Relaxed structures: I-42d ZnSnP2(110) on Pm-3m SrTiO3(110)

1 cell of ZnSnP2(110) on 2 of SrTiO3(110), with [1-1-1] along [1-11]; the film is strained by −2.0% and −2.2% in the plane and +1.4% along its normal. The learned potential PET-MAD placed the film on the substrate, for up to three pairs of terminations. DFT then relaxed up to 6 Å on each side of the interface, with the rest of the substrate held and the rest of the film rigid, and the same atoms of each slab alone.

The interface (42 O, 24 P, 12 Sn, 14 Sr, 14 Ti and 12 Zn atoms), relaxed in r2SCAN+rVV10:
118
Lattice="3.902 5.5182 0 -3.902 5.5182 0 0 0 56" pbc="T T F"
O -1.948 4.438 6.528
O 1.954 4.438 6.528
O 0.002 2.602 7.434
O 0.002 8.12 7.434
Sr 0.001 0.075 7.61
Ti -1.95 3.034 7.557
Ti 1.952 3.034 7.557
Sr 0.002 5.593 7.61
O -1.95 6.721 8.847
O 1.952 6.721 8.847
O -1.952 3.964 9.107
O 1.951 3.964 9.107
O 0 5.502 10.342
Ti -1.949 5.583 10.334
Ti 1.953 5.583 10.334
O 0 11.02 10.342
Sr 0.001 2.793 10.38
Sr 0.001 8.312 10.38
O -1.951 4.139 11.727
O 1.951 4.139 11.727
O -1.951 6.898 11.727
O 1.951 6.898 11.727
Sr 0 0 13.107
Ti -1.951 2.759 13.107
O 0 2.759 13.107
Ti 1.951 2.759 13.107
Sr 0 5.518 13.107
O 0 8.277 13.107
O -1.951 4.139 14.486
O 1.951 4.139 14.486
O -1.951 6.898 14.486
O 1.951 6.898 14.486
O 0 0 15.866
Sr 0 2.759 15.866
Ti -1.951 5.518 15.866
O 0 5.518 15.866
Ti 1.951 5.518 15.866
Sr 0 8.277 15.866
O -1.951 4.139 17.245
O 1.951 4.139 17.245
O -1.951 6.898 17.245
O 1.951 6.898 17.245
Sr 0 0 18.625
Ti -1.951 2.759 18.625
O 0 2.759 18.625
Ti 1.951 2.759 18.625
Sr 0 5.518 18.625
O 0 8.277 18.625
O -1.956 4.179 19.939
O 1.953 4.184 19.935
O 1.956 6.944 20.11
O -1.956 6.95 20.111
Sr 0.009 2.771 21.284
Sr 0 8.3 21.281
Ti -1.943 5.537 21.416
O 0 5.496 21.359
Ti 1.952 5.514 21.403
O -0.004 11.004 21.386
O -1.929 3.865 22.546
O 1.932 3.863 22.539
O -1.948 6.488 23.051
O 1.938 6.495 23.06
O -0.011 2.581 23.923
O 0.004 8.143 23.869
Ti 1.965 8.249 23.928
Ti -1.924 8.293 23.989
Sr 0.003 5.339 24.307
Sr -0.001 10.875 24.286
O 1.947 4.025 25.29
O -1.974 3.965 25.356
P 0.021 1.587 26.866
P -0.165 7.014 26.882
Zn 1.945 3.001 27.083
Sn 1.819 8.434 27.169
P 1.786 4.44 28.916
Zn -0.07 5.895 28.922
Sn -0.054 0.317 29.005
P -1.9 4.437 29.131
P 0.025 7.167 30.922
Zn -2.015 3.06 31.037
Sn 1.892 3.082 31.015
P -0.146 1.657 31.125
Zn -0.059 0.311 33.045
P -2.099 4.421 32.955
Sn -0.059 5.834 33.044
P 1.982 4.422 33.134
P 0.03 1.664 34.974
Sn -2.011 3.075 35.063
Zn 1.893 3.069 35.064
P -0.148 7.18 35.154
P 1.803 4.421 36.993
Sn -0.059 0.316 37.083
Zn -0.058 5.829 37.083
P -1.92 4.422 37.173
P 0.03 7.183 39.013
Zn -2.009 3.069 39.103
Sn 1.891 3.075 39.102
P -0.148 1.661 39.193
P -2.099 4.421 41.032
Zn -0.059 0.311 41.122
Sn -0.059 5.834 41.122
P 1.982 4.422 41.211
P 0.03 1.664 43.052
Sn -2.011 3.075 43.141
Zn 1.893 3.069 43.142
P -0.148 7.18 43.231
Sn -0.068 0.31 45.146
P 1.803 4.398 45.069
Zn -0.056 5.812 45.137
P -1.929 4.403 45.278
P 0.071 7.192 47.065
P -0.167 1.667 47.245
Sn 1.907 3.041 47.196
Zn -2.007 3.144 47.332
Sn -0.145 5.45 48.819
Zn -0.01 10.973 48.782
P 1.949 4.269 49.396
P -2.102 4.224 49.468

The strained slab of I-42d ZnSnP2(110) alone (24 P, 12 Sn and 12 Zn atoms), relaxed in r2SCAN+rVV10:
48
Lattice="3.902 5.5182 0 -3.902 5.5182 0 0 0 35.84" pbc="T T F"
P -0.16 6.977 6.532
P 0.009 1.505 6.613
Zn -1.964 8.199 7.248
Sn 1.806 8.191 7.196
Zn -0.042 5.913 8.688
Sn -0.044 0.284 8.809
P 1.785 4.424 8.762
P -1.868 4.437 8.934
P 0.025 7.171 10.733
P -0.148 1.638 10.935
Zn -2.002 3.058 10.875
Sn 1.883 3.072 10.869
P -2.096 4.425 12.782
Zn -0.056 0.315 12.872
Sn -0.056 5.838 12.872
P 1.984 4.426 12.961
P 0.032 1.668 14.802
Sn -2.008 3.079 14.891
Zn 1.895 3.073 14.891
P -0.146 7.184 14.981
P 1.806 4.425 16.82
Sn -0.056 0.32 16.91
Zn -0.056 5.833 16.91
P -1.918 4.426 17
P 0.032 7.186 18.84
Zn -2.007 3.073 18.93
Sn 1.894 3.079 18.929
P -0.146 1.665 19.02
Zn -0.056 0.315 20.949
P -2.096 4.425 20.859
Sn -0.056 5.838 20.949
P 1.984 4.426 21.038
P 0.032 1.668 22.879
Sn -2.008 3.079 22.968
Zn 1.895 3.073 22.969
P -0.146 7.184 23.058
P 1.806 4.402 24.896
Sn -0.065 0.314 24.973
Zn -0.054 5.816 24.964
P -1.927 4.407 25.105
P 0.074 7.196 26.892
Sn 1.909 3.045 27.023
P -0.165 1.671 27.073
Zn -2.004 3.148 27.159
Sn -0.142 5.454 28.646
Zn -0.007 10.977 28.609
P 1.952 4.273 29.223
P -2.1 4.228 29.295
